Relaxed structures: Fm-3m BaO(100) on C2/m As2Te3(001)

6 cells of BaO(100) on 3 of As2Te3(001), with [01-1] along [1-10]; the film is strained by +1.2% and −4.3% in the plane and +1.4% along its normal. The learned potential PET-MAD placed the film on the substrate, for up to three pairs of terminations. DFT then relaxed up to 6 Å on each side of the interface, with the rest of the substrate held and the rest of the film rigid, and the same atoms of each slab alone.

The interface (36 As, 42 Ba, 42 O and 54 Te atoms), relaxed in r2SCAN+rVV10:
174
Lattice="2.0108 7.3267 0 -12.0649 0 0 0 0 61.44" pbc="T T F"
As -10.04 6.978 6.737
As -6.018 6.978 6.737
As -1.996 6.978 6.737
Te -8.04 2.103 7.584
Te -4.019 2.103 7.584
Te 0.003 2.103 7.584
Te -8.029 5.908 8.175
Te -4.007 5.908 8.175
Te 0.014 5.908 8.175
As -10.057 1.299 9.554
As -6.036 1.299 9.554
As -2.014 1.299 9.554
Te -10.053 3.805 10.65
Te -6.032 3.805 10.65
Te -2.01 3.805 10.65
Te -8.045 0.297 11.306
Te -4.023 0.297 11.306
Te -0.002 0.297 11.306
As -8.043 2.824 12.402
As -4.022 2.824 12.402
As 0 2.824 12.402
Te -8.043 5.442 13.862
Te -4.022 5.442 13.862
Te 0 5.442 13.862
Te -10.054 1.92 14.334
Te -6.032 1.92 14.334
Te -2.011 1.92 14.334
As -10.054 4.353 15.36
As -6.032 4.353 15.36
As -2.011 4.353 15.36
As -8.043 0.545 16.614
As -4.022 0.545 16.614
As 0 0.545 16.614
Te -8.043 2.978 17.64
Te -4.022 2.978 17.64
Te 0 2.978 17.64
Te -8.043 6.782 18.112
Te -4.022 6.782 18.112
Te 0 6.782 18.112
As -10.054 2.074 19.572
As -6.032 2.074 19.572
As -2.011 2.074 19.572
Te -10.054 4.606 20.657
Te -6.032 4.606 20.657
Te -2.011 4.606 20.657
Te -8.043 1.101 21.307
Te -4.022 1.101 21.307
Te 0 1.101 21.307
As -8.043 3.634 22.392
As -4.022 3.634 22.392
As 0 3.634 22.392
Te -8.043 6.252 23.852
Te -4.022 6.252 23.852
Te 0 6.252 23.852
Te -10.054 2.729 24.323
Te -6.032 2.729 24.323
Te -2.011 2.729 24.323
As -10.054 5.162 25.35
As -6.032 5.162 25.35
As -2.011 5.162 25.35
As -8.043 1.354 26.604
As -4.022 1.354 26.604
As 0 1.354 26.604
Te -8.043 3.788 27.63
Te -4.022 3.788 27.63
Te 0 3.788 27.63
Te -10.054 0.265 28.102
Te -6.032 0.265 28.102
Te -2.011 0.265 28.102
As -10.054 2.883 29.561
As -6.032 2.883 29.561
As -2.011 2.883 29.561
Te -10.033 5.375 30.681
Te -5.979 5.404 30.718
Te -2.013 5.38 30.706
Te -0.016 1.852 31.221
Te -8.016 1.948 31.331
Te -4.054 1.909 31.303
As 0.032 4.335 32.33
As -8.001 4.509 32.447
As -4.045 4.351 32.469
Te -0.035 7.072 33.507
Te -8.073 7.281 33.546
Te -3.858 7.055 34.044
Te -1.934 3.401 34.359
Te -9.992 3.673 34.407
Te -5.966 3.535 34.511
As -9.973 6.272 34.979
As -1.749 5.878 35.15
As -5.793 5.944 35.648
O -5.243 5.683 37.321
Ba -8.924 1.269 37.528
Ba -0.447 2.249 37.779
Ba -4.035 3.282 37.781
Ba -7.968 4.716 37.922
Ba 0.514 5.915 37.988
Ba -3.065 7.173 37.995
O -6.514 2.063 38.135
O -8.975 7.122 38.121
O -2.743 0.969 38.163
O -10.137 3.423 38.181
O -1.746 4.559 38.159
O -7.793 4.718 40.526
O -4.178 3.524 40.569
O -3.148 7.099 40.624
O -0.446 2.245 40.67
Ba -6.513 2.263 40.672
Ba -1.797 4.642 40.721
O 0.555 5.92 40.654
Ba -9.135 7.188 40.685
O -8.788 0.97 40.843
Ba -2.773 1.034 40.76
Ba -10.175 3.451 40.757
Ba -5.487 5.938 40.776
Ba -8.824 1.027 43.533
O -2.792 1.027 43.533
O -6.478 2.248 43.533
Ba -0.445 2.248 43.533
O -10.164 3.47 43.533
Ba -4.132 3.47 43.533
Ba -7.819 4.691 43.533
O -1.786 4.691 43.533
O -5.473 5.912 43.533
Ba 0.56 5.912 43.533
O -9.159 7.133 43.533
Ba -3.127 7.133 43.533
O -8.824 1.027 46.329
Ba -2.792 1.027 46.329
Ba -6.478 2.248 46.329
O -0.445 2.248 46.329
Ba -10.164 3.47 46.329
O -4.132 3.47 46.329
O -7.819 4.691 46.329
Ba -1.786 4.691 46.329
Ba -5.473 5.912 46.329
O 0.56 5.912 46.329
Ba -9.159 7.133 46.329
O -3.127 7.133 46.329
Ba -8.824 1.027 49.126
O -2.792 1.027 49.126
O -6.478 2.248 49.126
Ba -0.445 2.248 49.126
O -10.164 3.47 49.126
Ba -4.132 3.47 49.126
Ba -7.819 4.691 49.126
O -1.786 4.691 49.126
O -5.473 5.912 49.126
Ba 0.56 5.912 49.126
O -9.159 7.133 49.126
Ba -3.127 7.133 49.126
Ba -2.792 1.031 51.936
Ba -6.478 2.252 51.936
Ba -10.165 3.473 51.936
Ba -1.786 4.694 51.936
Ba -5.473 5.915 51.936
Ba -9.159 7.136 51.936
O -8.824 1.033 52.002
O -0.446 2.254 52.002
O -4.133 3.475 52.002
O -7.819 4.697 52.002
O 0.559 5.918 52.002
O -3.127 7.139 52.002
O -2.788 1.02 54.548
O -6.474 2.241 54.548
O -10.161 3.462 54.548
O -1.782 4.683 54.548
O -5.469 5.904 54.548
O -9.155 7.125 54.548
Ba -8.823 1.028 54.712
Ba -0.445 2.25 54.712
Ba -4.131 3.471 54.712
Ba -7.818 4.692 54.712
Ba 0.56 5.913 54.712
Ba -3.126 7.134 54.712

The strained slab of Fm-3m BaO(100) alone (42 Ba and 42 O atoms), relaxed in r2SCAN+rVV10:
84
Lattice="2.0108 7.3267 0 -12.0649 0 0 0 0 30.24" pbc="T T F"
Ba -8.82 1.035 6.747
Ba -0.443 2.25 6.747
Ba -4.127 3.477 6.747
Ba -7.814 4.698 6.748
Ba 0.564 5.912 6.748
Ba -3.122 7.142 6.746
O -2.787 1.03 6.9
O -6.471 2.247 6.9
O -10.159 3.471 6.9
O -1.78 4.691 6.9
O -5.467 5.911 6.9
O -9.154 7.134 6.899
O -8.822 1.039 9.421
O -0.443 2.26 9.421
O -4.13 3.481 9.422
O -7.816 4.703 9.421
O 0.563 5.923 9.421
O -3.124 7.145 9.422
Ba -2.792 1.044 9.515
Ba -6.479 2.266 9.515
Ba -10.166 3.487 9.516
Ba -1.787 4.708 9.515
Ba -5.472 5.93 9.515
Ba -9.159 7.151 9.515
Ba -8.824 1.044 12.329
O -2.792 1.044 12.329
O -6.478 2.265 12.329
Ba -0.446 2.265 12.329
O -10.165 3.487 12.329
Ba -4.132 3.487 12.329
Ba -7.819 4.708 12.329
O -1.787 4.708 12.329
O -5.473 5.929 12.329
Ba 0.56 5.929 12.329
O -9.159 7.15 12.329
Ba -3.127 7.15 12.329
O -8.824 1.044 15.125
Ba -2.792 1.044 15.125
Ba -6.478 2.265 15.125
O -0.446 2.265 15.125
Ba -10.165 3.487 15.125
O -4.132 3.487 15.125
O -7.819 4.708 15.125
Ba -1.787 4.708 15.125
Ba -5.473 5.929 15.125
O 0.56 5.929 15.125
Ba -9.159 7.15 15.125
O -3.127 7.15 15.125
Ba -8.824 1.044 17.922
O -2.792 1.044 17.922
O -6.478 2.265 17.922
Ba -0.446 2.265 17.922
O -10.165 3.487 17.922
Ba -4.132 3.487 17.922
Ba -7.819 4.708 17.922
O -1.787 4.708 17.922
O -5.473 5.929 17.922
Ba 0.56 5.929 17.922
O -9.159 7.15 17.922
Ba -3.127 7.15 17.922
Ba -2.792 1.048 20.732
Ba -6.479 2.269 20.732
Ba -10.165 3.49 20.732
Ba -1.787 4.711 20.732
Ba -5.473 5.932 20.732
Ba -9.16 7.153 20.732
O -8.825 1.05 20.798
O -0.446 2.271 20.798
O -4.133 3.492 20.798
O -7.819 4.713 20.798
O 0.559 5.935 20.798
O -3.127 7.156 20.798
O -2.788 1.037 23.344
O -6.474 2.258 23.344
O -10.161 3.479 23.344
O -1.783 4.7 23.344
O -5.469 5.921 23.344
O -9.156 7.142 23.344
Ba -8.824 1.045 23.508
Ba -0.445 2.267 23.508
Ba -4.132 3.488 23.508
Ba -7.818 4.709 23.508
Ba 0.56 5.93 23.508
Ba -3.127 7.151 23.508
